Relaxed surfaces of Na3AsO3S (R3c)

Miller indices refer to the conventional cell with roughly a = 8.7 Å, c = 12.1 Å. A slab's termination, or an adsorbate's site, needn't be the most stable one. Unless it was free, the lattice is the bulk crystal's, which may come from another functional.

A (11-20) slab (6 As, 18 Na, 18 O and 6 S atoms), relaxed in r2SCAN+rVV10:
48
Lattice="6.2949 0 0 1.0563 9.2079 0 0 0 26.5417" pbc="T T F"
O 6.147 7.35 7.423
Na 4.218 0.232 7.475
Na 5.333 3.401 7.827
Na 1.737 6.011 7.793
O 3.454 2.21 8.075
O 1.181 3.901 8.26
S 0.61 0.874 8.759
As 1.996 2.548 8.862
As 5.646 7.085 9.008
S 4.15 5.517 9.083
O 4.959 8.494 9.671
O 7 6.66 9.939
Na 4.393 1.466 10.331
Na 2.757 7.844 10.308
O 2.383 2.85 10.496
Na 0.602 4.496 10.651
O 5.541 2.951 11.688
Na 3.678 4.522 11.678
Na 5.964 7.754 11.85
Na 1.296 1.445 11.969
O 3.98 6.72 12.434
O 1.805 8.449 12.475
As 2.565 7.149 13.247
S 3.833 0.84 13.255
As 5.184 2.545 13.295
S 1.214 5.444 13.286
O 0.305 2.116 14.108
O 4.424 3.845 14.066
Na 4.972 6.049 14.573
Na 2.288 3.15 14.692
O 2.922 7.555 14.854
Na 1.059 9.126 14.864
Na 4.278 9.099 15.891
O 6.058 7.454 16.046
Na 5.376 3.24 16.234
Na 1.773 6.07 16.211
O 3.324 2.056 16.603
O 1.283 3.891 16.871
S 0.475 0.913 17.458
As 1.971 2.481 17.534
As 5.671 7.152 17.68
S 4.285 5.478 17.782
O 4.856 8.505 18.282
O 0.835 6.814 18.467
Na 4.356 1.407 18.748
Na 2.713 8.005 18.715
O 2.471 2.746 19.119
Na 1.598 4.836 19.067

A (11-20) slab (10 As, 30 Na, 30 O and 10 S atoms), relaxed in r2SCAN+rVV10 with the first 28 atoms held:
80
Lattice="6.2949 0 0 1.0563 9.2079 0 0 0 35.0624" pbc="T T F"
O 4.423 3.875 14.012
O 0.295 2.145 14.131
Na 4.992 6.064 14.543
Na 2.303 3.185 14.663
O 2.968 7.55 14.871
Na 1.11 9.164 14.867
O 6.116 7.55 15.931
Na 4.257 9.164 15.935
Na 5.451 3.185 16.139
Na 1.845 6.064 16.259
O 3.442 2.145 16.671
O 1.276 3.875 16.791
S 0.687 0.86 17.531
As 2.042 2.558 17.531
S 4.362 5.464 17.531
As 5.718 7.162 17.531
O 4.952 8.479 18.272
O 0.823 6.749 18.391
Na 4.464 1.46 18.803
Na 2.832 7.789 18.923
O 2.44 2.946 19.132
Na 0.582 4.56 19.127
O 5.587 2.946 20.191
Na 3.729 4.56 20.195
Na 5.979 7.789 20.399
Na 1.316 1.46 20.52
O 3.971 6.749 20.932
O 1.804 8.479 21.051
O 6.173 7.364 7.433
Na 4.224 0.237 7.475
Na 5.357 3.41 7.825
Na 1.764 6.025 7.804
O 3.478 2.222 8.075
O 1.203 3.913 8.261
S 0.638 0.882 8.761
As 2.019 2.56 8.862
As 5.672 7.099 9.017
S 4.18 5.526 9.087
O 4.979 8.506 9.678
O 7.024 6.677 9.952
Na 4.411 1.475 10.319
Na 2.785 7.847 10.335
O 2.407 2.863 10.497
Na 0.623 4.508 10.65
O 5.579 2.935 11.672
Na 3.693 4.543 11.675
Na 5.98 7.772 11.869
Na 1.307 1.46 11.96
O 3.981 6.748 12.418
O 1.813 8.476 12.516
S 3.827 0.863 13.267
As 5.189 2.557 13.276
S 1.229 5.46 13.286
As 2.581 7.165 13.266
S 3.849 0.856 21.776
As 5.201 2.561 21.796
S 1.208 5.467 21.795
As 2.569 7.161 21.786
O 4.432 3.872 22.546
O 0.305 2.144 22.644
Na 4.982 6.064 23.103
Na 2.305 3.168 23.194
O 2.96 7.539 23.39
Na 1.073 9.147 23.387
Na 4.299 9.112 24.413
O 6.083 7.467 24.565
Na 5.404 3.243 24.728
Na 1.792 6.079 24.743
O 3.349 2.073 25.111
O 1.303 3.902 25.385
S 0.504 0.922 25.975
As 1.996 2.495 26.045
As 5.694 7.164 26.2
S 4.313 5.486 26.301
O 4.879 8.517 26.801
O 0.859 6.826 26.987
Na 2.737 8.014 27.238
Na 4.383 1.421 27.259
O 2.497 2.76 27.63
Na 1.605 4.841 27.587
